Relaxed structures from a DFT study of interstitial F in amorphous InGaZnO4 of low density (5.24 g/cm³)

They can include metastable forms and reference structures, such as a clean host or a free molecule. Learned potentials proposed many of the starting structures, and made any amorphous part.

A periodic cell (FGa24In24O96Zn24, charge -1), relaxed in r2SCAN:
169
Lattice="13.1922 0 0 0 13.1922 0 0 0 13.1922" pbc="T T T"
O 3.636 1.837 0.041
Ga 8.199 0.747 0.436
O 11.485 2.685 0.401
O 9.956 6.742 0.355
O 6.126 8.279 0.397
O 12.307 11.735 0.454
O 2.674 12.63 0.517
In 11.552 0.495 0.603
Zn 12.927 3.943 0.821
O 7.203 5.418 0.88
O 0.48 0.839 1.045
Ga 9.888 3.353 1.108
O 12.878 5.921 1.231
O 8.483 2.253 1.44
Zn 7.164 11.178 1.423
O 1.416 9.814 1.528
In 1.006 11.895 1.595
Zn 4.399 6.263 1.719
O 5.33 12.11 1.653
O 3.287 4.615 1.751
O 8.302 12.692 1.782
In 4.066 0.571 1.959
O 2.679 7.312 1.988
In 10.836 6.495 2.237
Zn 5.917 8.602 2.309
Zn 1.014 2.118 2.409
O 10.16 4.542 2.458
In 1.491 5.653 2.476
O 10.912 0.324 2.612
Ga 7.466 5.894 2.606
O 4.246 9.558 2.655
O 0.412 3.868 2.811
Ga 2.529 8.968 2.784
O 5.447 1.961 2.887
Zn 7.311 2.428 2.948
O 7.158 9.944 2.921
O 2.785 1.847 2.975
O 5.781 6.721 2.982
Zn 4.065 3.348 3.053
O 8.858 7.041 3.082
O 0.065 11.908 3.424
O 3.048 12.333 3.401
Ga 9.206 13.148 3.358
O 7.151 4.302 3.509
O 11.969 7.588 3.622
In 4.826 11.236 3.697
Ga 12.241 0.193 3.899
Zn 8.331 8.771 3.952
O 0.427 1.394 4.222
O 8.516 1.428 4.265
F 11.17 2.564 4.325
Zn 10.192 4.263 4.421
O 1.384 6.313 4.443
O 6.009 12.789 4.412
O 1.823 9.301 4.467
O 4.083 4.403 4.625
Zn 11.486 9.056 4.628
O 9.112 11.764 4.582
Zn 5.055 6.024 4.735
In 2.293 0.51 4.774
Zn 5.428 1.334 4.911
Ga 12.826 6.555 4.935
Zn 0.749 10.866 4.927
In 13.086 3.342 4.986
O 11.888 5.061 5.03
Ga 7.223 4.156 5.327
O 9.744 9.229 5.329
O 4.292 7.659 5.383
O 7.313 8.113 5.487
O 11.418 13.166 5.463
O 5.506 10.41 5.567
In 7.26 11.569 5.553
O 3.703 1.652 5.742
O 8.92 4.754 5.707
In 2.3 7.706 5.729
O 12.278 10.255 5.84
O 6.667 2.537 5.938
Zn 10.614 11.465 5.857
Ga 5.671 8.658 6.028
Ga 8.181 1.481 6.109
Ga 3.401 3.471 6.062
Zn 8.183 6.507 6.143
O 1.51 12.238 6.098
O 1.599 3.783 6.169
O 6.362 5.567 6.161
O 0.121 7.479 6.518
O 12.403 2.732 6.93
O 7.609 13.136 6.893
Ga 9.294 9.043 7.104
In 11.324 1.086 7.18
O 9.424 2.19 7.327
O 7.991 10.391 7.425
Zn 12.463 9.136 7.523
O 4.293 3.961 7.57
O 9.043 7.311 7.666
O 2.565 7.16 7.804
O 10.412 12.428 7.767
Zn 0.686 3.415 7.872
Zn 5.992 4.832 7.919
O 5.595 8.563 7.909
Ga 1.22 12.165 7.875
Ga 0.832 6.672 8.126
O 10.665 9.636 8.236
Zn 8.5 12.296 8.325
O 13.08 0.166 8.537
O 0.35 10.616 8.542
Ga 9.179 3.418 8.713
Ga 6.838 9.655 8.719
O 7.739 4.594 8.756
O 2.738 12.526 8.817
O 0.223 5.153 8.877
In 4.178 7.658 9.168
O 13.052 7.872 9.164
In 11.662 11.559 9.163
O 1.833 2.784 9.273
In 3.747 3.835 9.536
O 10.298 4.795 9.486
O 5.011 5.705 9.483
In 8.772 6.396 9.519
O 3.065 9.43 9.64
O 6.059 11.056 9.571
Zn 2.698 1.038 9.714
In 4.032 11.273 9.785
O 4.398 1.887 9.935
Zn 11.878 6.196 9.881
O 7.971 8.777 9.862
Zn 9.906 9.291 10.113
O 9.543 2.278 10.196
In 1.039 9.246 10.182
O 8.534 12.492 10.206
Ga 12.993 0.94 10.274
O 12.466 2.66 10.48
O 10.431 7.354 10.6
O 11.476 13.137 10.653
Ga 9.709 0.55 10.829
In 0.825 4.028 10.831
O 11.514 10.264 10.75
O 2.696 4.843 11.042
O 5.356 7.982 10.98
O 1.364 0.674 11.212
Zn 6.845 12.137 11.178
In 10.848 3.664 11.272
O 7.753 6.356 11.412
O 4.605 12.533 11.368
In 5.769 5.696 11.471
O 12.431 5.275 11.601
In 5.194 1.603 11.773
O 5.209 3.75 11.913
O 1.412 7.796 11.928
In 7.249 8.943 11.919
O 0.897 10.473 11.879
O 9.232 9.378 12.218
O 6.906 0.66 12.356
Ga 10.433 8.047 12.376
Ga 12.269 10.419 12.403
O 9.775 0.577 12.678
O 9.413 4.118 12.659
Zn 13.118 6.842 12.714
Ga 4.55 8.061 12.655
O 6.601 10.856 12.671
O 3.548 9.57 12.771
Ga 1.857 1.162 12.924
O 1.288 3.199 12.905
In 3.332 4.079 12.916
O 4.3 6.256 12.941
Ga 8.55 5.697 12.953
O 12.052 8.627 12.993
Ga 1.739 9.234 13.014
In 4.454 11.413 13.119

A periodic cell (FGa24In24O96Zn24, charge -1), relaxed in HSE06:
169
Lattice="13.1922 0 0 0 13.1922 0 0 0 13.1922" pbc="T T T"
O 3.636 1.827 0.047
O 9.961 6.718 0.336
Ga 8.203 0.758 0.432
O 6.112 8.297 0.369
O 12.295 11.737 0.433
O 11.49 2.665 0.452
O 2.662 12.628 0.536
In 11.542 0.493 0.625
Zn 12.928 3.932 0.845
O 7.211 5.421 0.864
O 0.472 0.834 1.043
Ga 9.9 3.353 1.12
O 12.892 5.916 1.23
O 8.485 2.263 1.43
Zn 7.164 11.192 1.419
O 1.421 9.823 1.511
In 0.972 11.89 1.559
O 5.317 12.11 1.642
O 3.277 4.619 1.743
Zn 4.378 6.271 1.697
O 8.308 12.703 1.777
In 4.063 0.559 1.98
O 2.664 7.314 2.002
In 10.812 6.494 2.222
Zn 5.905 8.606 2.286
Zn 1.017 2.106 2.422
O 10.185 4.543 2.466
In 1.487 5.653 2.479
O 10.921 0.293 2.627
Ga 7.452 5.894 2.587
O 4.243 9.561 2.675
O 0.428 3.865 2.824
Ga 2.527 8.976 2.776
O 5.444 1.952 2.889
Zn 7.308 2.429 2.939
O 7.156 9.936 2.898
O 2.788 1.838 2.974
O 5.771 6.718 2.96
O 8.845 7.042 3.043
Zn 4.056 3.345 3.052
O 0.099 11.917 3.411
O 3.104 12.348 3.444
Ga 9.207 13.135 3.36
O 7.153 4.307 3.5
O 11.935 7.543 3.637
In 4.853 11.232 3.697
Ga 12.258 0.181 3.905
Zn 8.311 8.753 3.944
O 0.44 1.383 4.234
O 8.524 1.417 4.259
F 11.186 2.556 4.335
Zn 10.227 4.271 4.435
O 1.38 6.316 4.44
O 6.032 12.778 4.413
O 1.823 9.289 4.46
O 4.087 4.398 4.628
Zn 11.457 9.031 4.622
O 9.113 11.763 4.596
Zn 5.064 6.026 4.732
In 2.301 0.5 4.785
Zn 5.434 1.322 4.908
Ga 12.828 6.536 4.942
Zn 0.755 10.862 4.925
In 13.105 3.322 5
O 11.918 5.033 5.083
Ga 7.235 4.156 5.312
O 9.725 9.198 5.335
O 4.292 7.651 5.407
O 7.291 8.087 5.472
O 11.445 13.151 5.471
O 5.53 10.41 5.561
In 7.266 11.581 5.57
O 3.705 1.646 5.735
O 8.921 4.765 5.689
In 2.302 7.701 5.715
O 12.274 10.237 5.813
O 6.688 2.537 5.92
Zn 10.623 11.461 5.863
Ga 5.67 8.662 6.028
Ga 8.193 1.482 6.1
Ga 3.41 3.462 6.059
O 1.512 12.234 6.106
O 1.611 3.77 6.171
O 6.361 5.543 6.163
Zn 8.166 6.501 6.167
O 0.122 7.476 6.514
O 12.428 2.696 6.935
O 7.621 13.145 6.893
Ga 9.285 9.039 7.11
In 11.332 1.075 7.172
O 9.44 2.181 7.32
O 7.993 10.393 7.425
Zn 12.465 9.148 7.517
O 4.289 3.935 7.579
O 8.989 7.324 7.702
O 2.563 7.187 7.798
O 10.43 12.428 7.776
Zn 0.689 3.433 7.876
Zn 5.987 4.808 7.922
O 5.598 8.582 7.909
Ga 1.223 12.172 7.881
Ga 0.836 6.688 8.119
O 10.665 9.628 8.223
Zn 8.513 12.309 8.327
O 13.087 0.163 8.55
O 0.346 10.624 8.552
Ga 9.181 3.4 8.708
O 7.749 4.573 8.741
Ga 6.833 9.679 8.722
O 2.741 12.532 8.818
O 0.241 5.17 8.875
In 4.19 7.665 9.149
O 13.068 7.885 9.164
In 11.672 11.569 9.173
O 1.821 2.785 9.288
In 3.72 3.837 9.526
O 10.302 4.787 9.472
O 4.991 5.701 9.483
In 8.778 6.357 9.522
O 6.044 11.091 9.537
O 3.079 9.437 9.64
Zn 2.709 1.039 9.739
In 4.032 11.283 9.773
Zn 11.89 6.207 9.879
O 7.954 8.841 9.896
O 4.393 1.919 9.976
Zn 9.892 9.284 10.102
O 9.55 2.285 10.199
In 1.068 9.24 10.171
O 8.517 12.535 10.204
Ga 12.996 0.947 10.28
O 12.47 2.663 10.513
O 10.414 7.35 10.593
O 11.473 13.153 10.637
Ga 9.713 0.558 10.836
In 0.826 4.022 10.848
O 11.444 10.305 10.758
O 5.351 7.983 10.959
O 2.698 4.81 11.056
O 1.361 0.681 11.223
Zn 6.823 12.169 11.165
In 10.849 3.679 11.251
O 7.744 6.296 11.38
O 4.59 12.529 11.362
In 5.747 5.701 11.465
O 12.439 5.279 11.584
In 5.204 1.644 11.799
O 1.413 7.812 11.925
In 7.241 8.987 11.927
O 0.867 10.462 11.853
O 5.22 3.769 11.975
O 9.212 9.358 12.266
O 6.897 0.684 12.365
Ga 10.415 8.039 12.373
Ga 12.242 10.412 12.387
Ga 4.545 8.08 12.623
O 9.781 0.578 12.683
O 9.451 4.117 12.664
Zn 13.122 6.847 12.719
O 6.589 10.881 12.659
O 3.546 9.589 12.765
Ga 1.857 1.161 12.934
O 1.293 3.196 12.915
In 3.328 4.065 12.926
Ga 8.548 5.677 12.931
O 4.29 6.282 12.921
O 12.037 8.625 12.969
Ga 1.738 9.254 12.997
In 4.446 11.432 13.111
